Relaxed point defects in Sr3CoC3N3 (P63/m)

Each is one defect in a periodic cell, named by the atoms that it adds and removes. Nearby atoms may have rearranged, and its site needn't be the most stable one. Unless it was free, the lattice is the bulk crystal's, which may come from another functional.

One Sr vacancy (C18Co6N18Sr17, charge -2), loosely relaxed in r2SCAN:
59
Lattice="8.6797 0 -5.3884 -4.3398 7.5168 -5.3884 4.3398 7.5168 5.3884" pbc="T T T"
N 3.235 5.311 -6.761
Sr 6.26 5.296 -6.776
Sr 5.401 10.193 -6.791
Sr 1.298 7.041 -6.682
N 2.954 9.526 -6.72
N 6.885 7.726 -6.637
N 9.591 2.236 -4.054
C 6.937 5.277 -4.055
N 5.721 5.528 -4.061
C 4.99 10.891 -4.06
Sr 7.638 12.238 -4.058
Sr 6.767 2.31 -4.028
C 9.291 3.427 -4.048
Sr 3.303 4.728 -4.027
Co 0.07 4.941 -4.047
Co 8.663 5.067 -4.035
C -1.666 5.175 -4.03
C 1.085 6.358 -4.037
C 9.743 6.426 -4.042
N 1.918 7.277 -4.042
Sr 7.331 8.036 -4.031
N 5.419 9.728 -4.045
Sr 2.375 9.776 -4.041
Co 4.322 12.5 -4.048
C 2.593 12.727 -4.031
C 5.37 13.889 -4.037
N 2.585 0.185 -1.451
C 3.336 1.152 -1.363
C 6.079 2.291 -1.362
Co 4.368 2.568 -1.416
C 3.662 4.156 -1.356
Sr 6.233 5.221 -1.357
Sr 1.316 7.035 -1.386
Sr 10.081 7.023 -1.356
N 2.948 9.552 -1.37
C 8.002 11.665 -1.351
Sr 1.077 2.691 -1.316
N 3.229 5.322 -1.313
N 6.85 7.702 -1.349
C -1.016 8.669 -1.348
C 7.636 8.664 -1.341
N 11.609 9.547 -1.345
C 1.731 9.817 -1.341
C 10.4 9.817 -1.345
Co 0.018 10.084 -1.289
Co 8.674 10.055 -1.341
Sr 5.364 10.305 -1.331
C -0.665 11.675 -1.332
Sr 1.895 12.795 -1.291
N -1.063 12.859 -1.348
Sr 7.323 8.016 1.329
Sr 2.448 9.858 1.331
Sr 3.264 4.66 1.354
N 5.715 5.435 1.356
N 10.482 7.343 1.354
N 1.865 7.373 1.35
N 5.399 9.651 1.352
C 5.034 10.843 1.368
N 1.439 12.746 1.363

One Sr vacancy (C18Co6N18Sr17, charge -1, atomic moments summing to 0.3 μB), loosely relaxed in r2SCAN:
59
Lattice="8.6797 0 -5.3884 -4.3398 7.5168 -5.3884 4.3398 7.5168 5.3884" pbc="T T T"
N 3.228 5.307 -6.762
Sr 6.263 5.26 -6.78
Sr 5.378 10.219 -6.785
Sr 1.3 7.033 -6.679
N 2.951 9.516 -6.716
N 6.914 7.708 -6.64
C 6.942 5.262 -4.057
N 5.725 5.512 -4.062
Sr 2.386 9.784 -4.06
C 5.003 10.896 -4.06
N 9.599 2.234 -4.048
Sr 6.785 2.307 -4.037
C 9.304 3.428 -4.045
Sr 3.298 4.752 -4.042
Co 0.068 4.939 -4.043
C -1.667 5.149 -4.034
Co 8.667 5.063 -4.035
C 1.068 6.367 -4.032
C 9.731 6.434 -4.046
N 1.889 7.296 -4.035
Sr 7.312 8.013 -3.998
N 5.448 9.74 -4.049
Sr 7.63 12.238 -4.03
Co 4.321 12.497 -4.042
C 2.592 12.705 -4.034
C 5.359 13.893 -4.036
N 2.607 0.186 -1.457
C 3.343 1.159 -1.376
C 6.084 2.293 -1.365
Co 4.373 2.58 -1.429
C 3.664 4.169 -1.365
Sr 6.248 5.227 -1.358
Sr 1.293 7.004 -1.388
Sr 10.051 7.035 -1.355
N 2.946 9.582 -1.373
C 8 11.663 -1.35
N -1.059 12.869 -1.355
Sr 1.064 2.695 -1.315
N 3.233 5.329 -1.311
N 6.851 7.701 -1.345
C -1.021 8.668 -1.343
C 7.633 8.666 -1.337
N 11.608 9.552 -1.34
C 1.735 9.826 -1.336
C 10.397 9.817 -1.339
Co 0.014 10.093 -1.294
Co 8.673 10.055 -1.336
Sr 5.388 10.325 -1.33
C -0.66 11.697 -1.333
Sr 1.931 12.798 -1.291
Sr 3.255 4.67 1.331
N 1.834 7.396 1.342
Sr 7.316 8.002 1.315
N 5.708 5.381 1.359
N 10.452 7.36 1.359
N 5.41 9.655 1.351
Sr 2.462 9.857 1.364
C 5.044 10.846 1.369
N 1.439 12.697 1.355

One Co vacancy (C18Co5N18Sr18, charge +1, atomic moments summing to 0.7 μB), loosely relaxed in r2SCAN:
59
Lattice="8.6797 0 -5.3884 -4.3398 7.5168 -5.3884 4.3398 7.5168 5.3884" pbc="T T T"
Sr 6.208 5.211 -6.84
N 7.289 2.178 -6.749
N 3.29 5.31 -6.73
Sr 1.43 7.053 -6.745
N 6.937 7.629 -6.748
N 2.969 9.731 -6.734
N 7.436 12.734 -6.736
Sr 5.438 10.319 -6.632
Sr 3.235 4.668 -4.054
Co 0.004 5.008 -4.105
C -1.721 5.22 -4.093
C 1.046 6.396 -4.092
N 1.798 7.382 -4.074
Sr -1.311 7.978 -4.057
N 9.445 1.881 -4.024
Sr 6.856 2.276 -4.038
C 6.253 4.899 -4.042
N 5.607 5.915 -4.03
Sr 7.221 7.967 -4.036
Sr 2.438 9.844 -4.043
N 5.47 9.784 -4.016
C 5.022 10.941 -3.994
Sr 7.621 12.229 -4.041
Co 4.336 12.533 -3.98
C 2.615 12.737 -3.997
C 5.381 13.917 -3.997
Sr 1.068 2.774 -1.454
C 3.284 1.115 -1.352
C 6.075 2.335 -1.352
C 3.631 4.082 -1.351
N 3.139 5.221 -1.361
Sr 1.401 7.054 -1.449
C -1.006 8.627 -1.354
C 1.742 9.801 -1.354
Co 0.017 10.033 -1.356
Co 8.669 10.038 -1.359
Sr 5.394 10.274 -1.353
C -0.716 11.613 -1.353
Sr 1.859 12.757 -1.352
N 2.452 0.196 -1.343
Co 4.341 2.496 -1.347
N 6.943 7.606 -1.346
C 7.662 8.616 -1.35
N 2.951 9.528 -1.343
C 10.398 9.851 -1.349
C 8.003 11.645 -1.35
Sr 6.211 5.18 -1.247
Sr 10.051 7.074 -1.246
C 1.316 2.951 1.344
Sr 3.279 4.796 1.349
C 1.118 7.19 1.345
Sr 7.311 8.007 1.344
N 5.477 9.773 1.314
Sr 2.418 9.908 1.333
C 5.017 10.925 1.297
N 1.39 12.904 1.312
N 5.73 5.412 1.368
N 2.32 7.223 1.363
N 10.516 7.352 1.368

One Co vacancy (C18Co5N18Sr18, charge +3), loosely relaxed in r2SCAN:
59
Lattice="8.6797 0 -5.3884 -4.3398 7.5168 -5.3884 4.3398 7.5168 5.3884" pbc="T T T"
Sr 6.139 5.28 -6.869
N 7.267 2.174 -6.759
C 3.663 4.164 -6.725
N 3.327 5.356 -6.726
Sr 1.428 7.042 -6.746
N 7.067 7.613 -6.727
N 3.01 9.837 -6.736
N 7.346 12.679 -6.745
Sr 5.495 10.295 -6.607
Sr 3.193 4.669 -4.063
Co -0.004 4.983 -4.065
C -1.721 5.245 -4.074
N -2.938 5.489 -4.071
N 5.703 6.052 -4.056
C 1.051 6.356 -4.083
N 1.808 7.34 -4.083
Sr -1.205 7.97 -4.054
Sr 6.534 2.249 -4.036
C 9.105 2.826 -4.05
C 6.153 4.96 -4.028
Sr 7.318 8.171 -4.033
Sr 2.564 9.767 -4.034
N 5.482 9.807 -4.019
C 5.042 10.969 -3.996
Sr 7.626 12.307 -4.033
Co 4.324 12.535 -3.997
C 2.606 12.739 -4.003
C 5.37 13.909 -4.003
N 6.212 14.821 -4.023
Sr 1.06 2.693 -1.487
Sr 1.478 7.082 -1.474
C 3.298 1.114 -1.365
Co 4.375 2.479 -1.375
C 3.633 4.049 -1.38
N 3.137 5.184 -1.359
N 7.128 7.518 -1.389
C -0.907 8.636 -1.351
C 1.798 9.789 -1.364
C 10.383 9.889 -1.363
Sr 1.871 12.76 -1.351
N 2.433 0.229 -1.327
C 6.113 2.362 -1.33
C 7.725 8.605 -1.337
N 2.985 9.436 -1.335
Co 0.079 10.058 -1.349
Co 8.659 10.069 -1.327
Sr 5.395 10.285 -1.343
C -0.706 11.61 -1.335
Sr 6.175 5.194 -1.209
Sr 10.099 7.105 -1.22
Sr 3.477 4.454 1.349
C 1.568 6.318 1.339
Sr 7.24 7.969 1.337
N 5.405 9.721 1.307
Sr 2.37 9.934 1.319
C 4.977 10.886 1.306
N 1.587 2.604 1.361
N 5.734 5.494 1.36
N 1.217 7.449 1.358

One Co vacancy (C18Co5N18Sr18, charge -1), loosely relaxed in r2SCAN:
59
Lattice="8.6797 0 -5.3884 -4.3398 7.5168 -5.3884 4.3398 7.5168 5.3884" pbc="T T T"
N 6.8 7.702 -6.799
N 7.249 2.321 -6.722
Sr 6.201 5.228 -6.737
N 3.273 5.286 -6.726
Sr 1.41 7.043 -6.743
N 2.932 9.805 -6.74
Sr 5.414 10.326 -6.677
N 7.463 12.731 -6.701
C 0.678 3.471 -4.076
Sr 3.272 4.555 -4.062
Co -0.003 5.068 -4.093
C -1.735 5.264 -4.066
C 1.094 6.42 -4.086
N 1.929 7.338 -4.073
Sr -1.41 8.021 -4.063
Sr 2.411 9.862 -4.051
N 9.364 1.833 -4.038
Sr 6.826 2.395 -4.038
N 5.756 4.787 -4.035
C 6.707 5.574 -4.035
Sr 7.512 8.008 -4.043
N 5.511 9.803 -4.036
C 5.036 10.949 -4.018
Sr 7.6 12.232 -4.029
Co 4.337 12.548 -4
C 2.599 12.711 -4.027
C 5.37 13.95 -4.011
N 2.336 0.179 -1.371
C 3.201 1.07 -1.351
C 6.029 2.32 -1.35
Sr 1.039 2.813 -1.396
C 3.617 4.024 -1.351
N 3.144 5.17 -1.396
Sr 1.442 7.049 -1.429
C -1.07 8.637 -1.378
N 2.945 9.561 -1.368
C 1.725 9.793 -1.357
Co 8.612 10.001 -1.371
Sr 5.369 10.294 -1.365
C 7.98 11.616 -1.365
Sr 1.835 12.722 -1.357
Co 4.292 2.423 -1.338
Sr 6.168 5.19 -1.337
Sr 10.086 7.09 -1.273
N 6.741 7.68 -1.278
C 7.551 8.613 -1.325
C 10.346 9.88 -1.344
Co 0.004 10.013 -1.343
C -0.715 11.596 -1.331
N 5.706 5.318 1.349
C 1.398 7.26 1.346
N 5.499 9.842 1.336
Sr 2.435 9.919 1.341
N 1.372 12.906 1.336
C 1.262 2.912 1.352
Sr 3.139 4.782 1.35
N 2.621 7.303 1.369
N 10.494 7.399 1.365
Sr 7.231 7.973 1.356

One Co vacancy (C18Co5N18Sr18, charge -3, atomic moments summing to 1 μB), loosely relaxed in r2SCAN:
59
Lattice="8.6797 0 -5.3884 -4.3398 7.5168 -5.3884 4.3398 7.5168 5.3884" pbc="T T T"
N 7.272 2.254 -6.761
N 6.945 7.602 -6.765
Sr 6.258 5.163 -6.691
N 3.259 5.307 -6.732
Sr 1.432 7.081 -6.74
N -1.825 7.607 -6.748
N 2.943 9.723 -6.72
Sr 5.444 10.198 -6.739
N 7.557 12.804 -6.735
Co 0.092 5.046 -4.051
N 5.376 9.693 -4.05
C 5.041 10.893 -4.057
Co 4.352 12.496 -4.053
Sr 6.949 2.268 -4.045
C 0.773 3.444 -4.036
C 9.446 3.467 -4.022
Sr 3.318 4.738 -4.043
C 6.261 4.712 -4.04
C -1.65 5.169 -4.046
N 5.816 5.872 -4.044
C 1.128 6.454 -4.038
C 9.599 6.519 -4.03
N 1.988 7.352 -4.045
Sr -1.542 7.904 -4.05
Sr 7.248 7.949 -4.039
Sr 2.442 9.854 -4.036
Sr 7.636 12.397 -4.047
C 2.615 12.661 -4.043
C 5.35 13.933 -4.049
Sr 6.219 5.181 -1.385
N 3.287 5.288 -1.36
Sr 10.199 7.169 -1.355
C -0.998 8.604 -1.372
C 10.372 9.88 -1.383
Co 8.634 10.025 -1.377
Sr 5.415 10.284 -1.365
C -0.729 11.621 -1.357
C 7.979 11.637 -1.365
Sr 1.809 12.722 -1.36
C 3.304 1.057 -1.339
C 6.045 2.314 -1.333
Co 4.311 2.482 -1.328
Sr 1.094 2.667 -1.332
C 3.645 4.094 -1.332
Sr 1.479 7.111 -1.344
N 6.837 7.64 -1.31
C 7.624 8.601 -1.344
N 2.96 9.653 -1.346
C 1.73 9.862 -1.344
Co 0.005 10.032 -1.347
Sr 3.17 4.89 1.348
N 5.72 5.302 1.341
N 1.76 7.446 1.335
Sr 7.223 7.909 1.344
Sr 2.548 9.812 1.338
N 5.501 9.777 1.343
N 1.451 12.81 1.344
N 1.173 2.291 1.351
N 10.484 7.375 1.352

One Co vacancy (C18Co5N18Sr18, charge +2, atomic moments summing to 0.3 μB), loosely relaxed in r2SCAN:
59
Lattice="8.6797 0 -5.3884 -4.3398 7.5168 -5.3884 4.3398 7.5168 5.3884" pbc="T T T"
Sr 6.163 5.209 -6.858
N 2.978 9.716 -6.753
N 7.295 2.102 -6.741
N 3.278 5.276 -6.718
Sr 1.409 7.031 -6.734
N 6.939 7.61 -6.733
Sr 5.453 10.273 -6.662
N 7.461 12.718 -6.742
C 0.674 3.419 -4.064
Co -0.018 5.011 -4.05
C -1.739 5.23 -4.082
C 1.035 6.39 -4.081
N 1.825 7.346 -4.08
Sr -1.385 7.996 -4.052
Sr 6.867 2.164 -4.037
N 9.562 2.247 -4.04
C 9.648 3.457 -4.041
Sr 3.22 4.651 -4.05
C 6.308 4.824 -4.04
N 5.725 5.86 -4.045
C 9.738 7.17 -4.044
Sr 7.166 8.038 -4.045
Sr 2.443 9.813 -4.047
N 5.408 9.772 -4.028
C 4.996 10.941 -4.023
Sr 7.616 12.219 -4.043
Co 4.326 12.531 -4.019
C 2.615 12.759 -4.003
C 5.392 13.888 -4.003
N 6.236 14.798 -4.013
Sr 1.444 7.059 -1.473
C 6.086 2.327 -1.358
Co 4.353 2.496 -1.357
Sr 1.079 2.716 -1.422
N 3.198 5.239 -1.363
N 6.977 7.571 -1.373
C -0.989 8.599 -1.353
C 7.681 8.59 -1.361
Co 8.683 10.013 -1.357
Sr 5.389 10.29 -1.351
C -0.706 11.59 -1.353
N 2.472 0.191 -1.338
C 3.302 1.111 -1.346
C 3.644 4.081 -1.349
N 2.957 9.499 -1.331
C 1.752 9.783 -1.346
C 10.411 9.821 -1.349
Co 0.024 10.009 -1.35
C 8.002 11.615 -1.349
Sr 1.867 12.748 -1.344
Sr 6.181 5.179 -1.229
Sr 10.088 7.066 -1.226
Sr 3.338 4.763 1.348
Sr 7.302 8.009 1.344
N 5.494 9.792 1.32
Sr 2.432 9.907 1.335
N 1.375 12.946 1.309
N 5.739 5.486 1.376
N 2.245 7.141 1.35

One Co vacancy (C18Co5N18Sr18, charge -2, atomic moments summing to 0.5 μB), loosely relaxed in r2SCAN:
59
Lattice="8.6797 0 -5.3884 -4.3398 7.5168 -5.3884 4.3398 7.5168 5.3884" pbc="T T T"
N 6.837 7.701 -6.806
Sr 5.419 10.291 -6.759
N 7.223 2.357 -6.725
Sr 6.204 5.226 -6.695
N 3.284 5.303 -6.731
Sr 1.401 7.039 -6.743
N 2.93 9.832 -6.729
N 7.494 12.739 -6.694
C 0.669 3.465 -4.052
Sr 3.258 4.52 -4.053
Co -0.005 5.067 -4.092
C -1.737 5.262 -4.052
C 1.098 6.419 -4.074
N 1.94 7.331 -4.068
Sr -1.455 8.03 -4.066
N 5.489 9.793 -4.059
Sr 2.414 9.859 -4.056
N 9.369 1.888 -4.029
Sr 6.853 2.387 -4.033
N 5.743 4.738 -4.037
C 6.616 5.628 -4.034
Sr 7.503 7.994 -4.042
C 5.036 10.945 -4.048
Sr 7.601 12.228 -4.037
Co 4.345 12.55 -4.008
C 2.607 12.707 -4.044
C 5.382 13.951 -4.024
N 2.347 0.147 -1.38
C 3.211 1.043 -1.359
N 3.173 5.158 -1.396
Sr 6.173 5.193 -1.378
Sr 1.484 7.054 -1.391
C -1.039 8.639 -1.379
N 2.968 9.556 -1.373
C 1.747 9.797 -1.357
Co 8.587 10.007 -1.379
Sr 5.368 10.309 -1.364
C 7.966 11.623 -1.367
Sr 1.855 12.712 -1.359
C 6.027 2.321 -1.346
Co 4.291 2.401 -1.327
Sr 1.036 2.762 -1.321
C 3.623 4.002 -1.344
Sr 10.132 7.114 -1.304
N 6.708 7.691 -1.266
C 7.53 8.614 -1.32
C 10.319 9.9 -1.347
Co 0.03 10.02 -1.344
C -0.697 11.599 -1.33
C 1.281 2.998 1.344
N 5.714 5.315 1.336
C 1.34 7.261 1.349
Sr 2.44 9.896 1.348
N 1.371 12.909 1.349
Sr 3.129 4.795 1.351
N 2.581 7.299 1.373
N 10.513 7.393 1.361
Sr 7.227 7.967 1.353
N 5.486 9.836 1.354

One C vacancy (C17Co6N18Sr18, charge +2), loosely relaxed in r2SCAN:
59
Lattice="8.6797 0 -5.3884 -4.3398 7.5168 -5.3884 4.3398 7.5168 5.3884" pbc="T T T"
N 2.955 9.705 -6.759
N 7.431 12.74 -6.772
N 7.281 2.122 -6.724
C 3.684 4.158 -6.724
Sr 6.249 5.215 -6.721
N 3.316 5.34 -6.703
Sr 1.403 7.039 -6.732
N -1.839 7.704 -6.723
N 6.86 7.689 -6.739
Sr 5.421 10.319 -6.666
C 0.676 3.38 -4.053
N 6.606 5.214 -4.055
C 1.062 6.388 -4.057
N 1.851 7.348 -4.059
Sr 6.65 2.323 -4.046
C 9.3 3.554 -4.042
Sr 3.329 4.757 -4.043
Co 0.028 4.993 -4.03
Co 8.297 5.012 -4.046
C -1.702 5.216 -4.037
C 9.536 6.261 -4.045
Sr 7.158 7.947 -4.042
Sr -1.353 8.008 -4.037
N 5.378 9.723 -4.029
Sr 2.448 9.824 -4.03
C 5.004 10.907 -4.02
Sr 7.644 12.253 -4.041
Co 4.347 12.513 -4.037
C 2.623 12.723 -4.041
C 5.372 13.91 -4.017
C 3.29 1.138 -1.367
Co 4.337 2.532 -1.379
Sr 1.056 2.784 -1.422
Sr 6.262 5.18 -1.37
Sr 1.389 7.069 -1.418
N 6.942 7.633 -1.367
C 10.398 9.838 -1.355
C -0.717 11.621 -1.363
C 6.069 2.335 -1.346
C 3.649 4.13 -1.347
N 3.198 5.284 -1.341
Sr 10.032 7.059 -1.276
C 7.654 8.646 -1.348
C -1.035 8.65 -1.334
N 2.941 9.537 -1.327
C 1.73 9.802 -1.34
Co 0.007 10.039 -1.332
Co 8.673 10.057 -1.333
Sr 5.378 10.31 -1.337
Sr 1.915 12.721 -1.343
N 1.267 2.523 1.346
Sr 3.337 4.704 1.347
N 5.742 5.422 1.346
Sr 7.247 7.977 1.339
N 5.386 9.711 1.335
Sr 2.436 9.805 1.342
N 1.421 12.958 1.337
N 1.651 7.189 1.357
N 10.476 7.372 1.359

One C vacancy (C17Co6N18Sr18, charge -2), loosely relaxed in r2SCAN:
59
Lattice="8.6797 0 -5.3884 -4.3398 7.5168 -5.3884 4.3398 7.5168 5.3884" pbc="T T T"
N 7.263 2.11 -6.751
N 6.804 7.705 -6.773
Sr 5.384 10.326 -6.772
C 3.697 4.156 -6.736
N 3.308 5.335 -6.74
Sr 1.395 7.027 -6.729
N -1.877 7.675 -6.74
N 2.935 9.611 -6.725
N 7.529 12.775 -6.734
Sr 6.406 5.146 -6.575
Sr 6.663 2.538 -4.049
C 0.668 3.381 -4.03
C 9.209 3.472 -4.045
Sr 3.747 4.948 -4.042
Co 0.049 5.013 -4.042
Co 8.52 5.046 -4.047
C -1.686 5.222 -4.033
N 6.258 5.21 -4.041
C 1.142 6.373 -4.035
C 9.546 6.43 -4.043
N 1.982 7.291 -4.034
Sr 7.028 7.722 -4.04
Sr -1.469 8.039 -4.043
N 5.328 9.713 -4.043
Sr 2.429 9.817 -4.032
C 4.989 10.907 -4.043
Sr 7.655 12.234 -4.034
Co 4.341 12.528 -4.029
C 2.602 12.734 -4.048
C 5.375 13.942 -4.041
Sr 6.396 5.14 -1.509
C 3.256 1.115 -1.351
Sr 10.023 7.042 -1.38
C 7.595 8.656 -1.355
C 10.376 9.808 -1.373
Co 0.001 10.023 -1.35
Co 8.652 10.043 -1.373
C -0.689 11.622 -1.357
C 6.048 2.272 -1.325
Co 4.324 2.487 -1.321
Sr 1.051 2.839 -1.33
C 3.686 4.111 -1.338
N 3.26 5.275 -1.348
Sr 1.376 7.019 -1.319
N 6.825 7.683 -1.311
C -1.067 8.642 -1.34
N 2.954 9.613 -1.344
C 1.726 9.806 -1.345
Sr 5.404 10.369 -1.324
Sr 1.919 12.7 -1.345
N 1.175 2.385 1.343
Sr 3.171 4.771 1.339
N 1.842 7.249 1.347
N 10.475 7.402 1.345
Sr 7.245 8.015 1.343
Sr 2.439 9.725 1.343
N 1.434 12.96 1.328
N 5.721 5.417 1.36
N 5.304 9.692 1.357

One C vacancy (C17Co6N18Sr18, charge +1, atomic moments summing to 1.1 μB), loosely relaxed in r2SCAN:
59
Lattice="8.6797 0 -5.3884 -4.3398 7.5168 -5.3884 4.3398 7.5168 5.3884" pbc="T T T"
N 7.449 12.742 -6.762
N 7.267 2.116 -6.736
C 3.68 4.153 -6.718
Sr 6.25 5.211 -6.688
N 3.322 5.342 -6.698
Sr 1.414 7.046 -6.742
N 6.845 7.694 -6.742
N 2.947 9.694 -6.749
Sr 5.41 10.32 -6.677
Co 8.382 5.031 -4.053
C 1.066 6.389 -4.054
N 1.859 7.345 -4.052
Sr 6.626 2.416 -4.047
C 0.667 3.38 -4.05
C 9.291 3.503 -4.044
Sr 3.338 4.742 -4.041
Co 0.025 4.998 -4.027
C -1.707 5.217 -4.032
N 6.63 5.192 -4.049
C 9.588 6.337 -4.041
Sr 7.15 7.912 -4.039
Sr -1.356 8.009 -4.041
N 5.372 9.726 -4.035
Sr 2.442 9.837 -4.038
C 5.001 10.911 -4.023
Sr 7.638 12.236 -4.027
Co 4.347 12.522 -4.043
C 2.618 12.729 -4.046
C 5.382 13.924 -4.023
C 3.278 1.128 -1.359
Co 4.329 2.516 -1.355
Sr 1.049 2.775 -1.404
C 3.649 4.113 -1.355
Sr 6.262 5.18 -1.399
N 3.201 5.273 -1.354
Sr 1.398 7.055 -1.395
N 6.905 7.641 -1.358
C 7.637 8.642 -1.358
C 10.383 9.835 -1.359
C -0.71 11.617 -1.358
N 2.473 0.186 -1.337
C 6.058 2.323 -1.348
Sr 10.043 7.068 -1.287
C -1.038 8.647 -1.332
N 2.944 9.531 -1.332
C 1.732 9.797 -1.338
Co 0.009 10.033 -1.349
Co 8.659 10.051 -1.343
Sr 5.38 10.303 -1.343
Sr 1.912 12.727 -1.346
Sr 3.301 4.704 1.335
N 5.735 5.413 1.341
Sr 7.266 7.986 1.34
N 5.38 9.713 1.34
Sr 2.417 9.814 1.347
N 1.416 12.956 1.343
N 1.254 2.463 1.352
N 1.733 7.246 1.358
N 10.488 7.382 1.353

One C vacancy (C17Co6N18Sr18, charge -1, atomic moments summing to 0.8 μB), loosely relaxed in r2SCAN:
59
Lattice="8.6797 0 -5.3884 -4.3398 7.5168 -5.3884 4.3398 7.5168 5.3884" pbc="T T T"
N 6.795 7.701 -6.765
N 7.265 2.117 -6.749
C 3.701 4.158 -6.727
N 3.336 5.346 -6.726
Sr 1.412 7.03 -6.729
N 2.94 9.646 -6.73
Sr 5.39 10.33 -6.746
N 7.496 12.753 -6.743
Sr 6.364 5.157 -6.648
Sr 6.653 2.494 -4.049
C 0.671 3.38 -4.032
C 9.189 3.484 -4.048
Sr 3.73 4.94 -4.04
Co 0.06 5.015 -4.04
Co 8.421 5.045 -4.046
C -1.675 5.22 -4.038
N 6.405 5.181 -4.042
C 1.155 6.372 -4.037
C 9.508 6.413 -4.045
N 2.001 7.285 -4.036
Sr 7.058 7.796 -4.037
Sr -1.455 8.031 -4.042
N 5.329 9.72 -4.04
Sr 2.434 9.817 -4.032
C 4.985 10.913 -4.038
Sr 7.656 12.237 -4.03
Co 4.337 12.532 -4.035
C 2.599 12.732 -4.041
C 5.376 13.939 -4.037
C 3.259 1.116 -1.352
Sr 1.052 2.835 -1.356
Sr 6.353 5.151 -1.443
N 3.264 5.28 -1.352
Sr 10.026 7.048 -1.358
C 7.606 8.65 -1.358
C 10.378 9.813 -1.371
Co -0.002 10.014 -1.356
Co 8.654 10.045 -1.36
C -0.701 11.608 -1.358
N 2.456 0.168 -1.346
C 6.051 2.287 -1.331
Co 4.325 2.492 -1.328
C 3.683 4.111 -1.346
Sr 1.386 7.021 -1.341
N 6.847 7.668 -1.325
C -1.069 8.635 -1.335
N 2.95 9.6 -1.34
C 1.725 9.8 -1.341
Sr 5.403 10.36 -1.324
Sr 1.911 12.706 -1.344
N 1.188 2.431 1.344
Sr 3.187 4.757 1.336
N 1.794 7.226 1.348
N 10.488 7.39 1.345
Sr 7.243 8.013 1.341
Sr 2.434 9.733 1.345
N 1.443 12.951 1.328
N 5.716 5.406 1.358
N 5.301 9.689 1.354

One N vacancy (C18Co6N17Sr18, charge +1), relaxed in r2SCAN:
59
Lattice="8.6797 0 -5.3884 -4.3398 7.5168 -5.3884 4.3398 7.5168 5.3884" pbc="T T T"
Sr 6.264 5.213 -6.753
N 6.823 7.706 -6.753
N 7.503 12.756 -6.76
C 3.701 4.133 -6.719
N 3.299 5.307 -6.708
Sr 1.419 7.031 -6.733
N -1.831 7.707 -6.727
N 2.962 9.612 -6.74
Sr 5.404 10.312 -6.693
Co 8.434 5.02 -4.05
C -1.703 5.222 -4.052
Sr 6.735 2.289 -4.044
C 0.689 3.398 -4.048
C 9.341 3.507 -4.046
Sr 3.362 4.744 -4.039
Co 0.026 5.005 -4.03
C 6.756 5.208 -4.044
C 9.641 6.302 -4.043
C 1.079 6.387 -4.048
N 1.881 7.334 -4.045
Sr -1.371 8.005 -4.049
Sr 7.258 7.993 -4.041
Sr 2.458 9.818 -4.033
N 5.429 9.75 -4.032
C 5.014 10.92 -4.028
Sr 7.645 12.24 -4.035
Co 4.339 12.519 -4.036
C 2.615 12.741 -4.029
C 5.391 13.9 -4.026
N 6.194 14.846 -4.033
C 3.309 1.136 -1.354
Co 4.355 2.528 -1.351
Sr 1.064 2.786 -1.396
Sr 1.397 7.044 -1.388
C -1.042 8.643 -1.352
N 11.645 9.561 -1.358
C 10.428 9.802 -1.357
Co 0.013 10.024 -1.355
C -0.696 11.612 -1.359
C 6.082 2.304 -1.345
C 3.674 4.127 -1.349
Sr 6.273 5.202 -1.332
N 3.23 5.288 -1.345
Sr 10.055 7.038 -1.303
N 6.883 7.683 -1.348
C 7.66 8.649 -1.342
N 2.954 9.542 -1.33
C 1.739 9.795 -1.34
Co 8.705 10.041 -1.34
Sr 5.399 10.306 -1.339
Sr 1.903 12.736 -1.347
N 1.139 2.377 1.344
Sr 3.329 4.705 1.342
Sr 7.289 7.997 1.349
N 5.432 9.741 1.341
Sr 2.448 9.811 1.343
N 1.418 12.961 1.324
N 5.738 5.461 1.364
N 1.715 7.27 1.35

One N vacancy (C18Co6N17Sr18, charge -1), loosely relaxed in r2SCAN:
59
Lattice="8.6797 0 -5.3884 -4.3398 7.5168 -5.3884 4.3398 7.5168 5.3884" pbc="T T T"
N 6.817 7.716 -6.795
C 3.7 4.142 -6.734
Sr 6.304 5.205 -6.685
N 3.326 5.329 -6.731
Sr 1.428 7.032 -6.733
N -1.881 7.682 -6.735
N 2.949 9.614 -6.72
Sr 5.398 10.322 -6.74
N 7.503 12.753 -6.741
Sr -1.425 8.021 -4.052
Sr 6.769 2.421 -4.045
C 0.703 3.381 -4.036
C 9.248 3.479 -4.047
Sr 3.668 4.891 -4.037
Co 0.07 5.006 -4.038
Co 8.497 5.044 -4.046
C -1.663 5.207 -4.045
C 6.622 5.161 -4.035
C 1.155 6.37 -4.038
C 9.579 6.41 -4.045
N 1.985 7.294 -4.032
Sr 7.216 7.896 -4.041
N 5.402 9.739 -4.045
Sr 2.45 9.808 -4.033
C 5.009 10.915 -4.038
Sr 7.652 12.241 -4.043
Co 4.329 12.52 -4.031
C 2.595 12.735 -4.04
C 5.372 13.92 -4.036
Sr 1.061 2.825 -1.359
Sr 6.28 5.191 -1.403
C -1.043 8.644 -1.362
N 11.621 9.596 -1.371
C 10.399 9.807 -1.372
Co 8.675 10.041 -1.364
C -0.689 11.609 -1.358
C 3.275 1.103 -1.342
C 6.064 2.278 -1.327
Co 4.335 2.482 -1.332
C 3.675 4.091 -1.337
N 3.244 5.257 -1.346
Sr 1.401 7.023 -1.347
Sr 10.038 7.04 -1.344
N 6.861 7.676 -1.29
C 7.633 8.644 -1.34
N 2.967 9.57 -1.341
C 1.745 9.793 -1.344
Co 0.022 10.022 -1.349
Sr 5.421 10.332 -1.328
Sr 1.909 12.703 -1.349
N 1.199 2.398 1.345
Sr 3.218 4.729 1.345
N 1.815 7.269 1.348
N 10.488 7.367 1.345
Sr 2.452 9.765 1.341
N 1.452 12.928 1.324
N 5.715 5.434 1.362
Sr 7.277 8.011 1.355
N 5.349 9.696 1.356
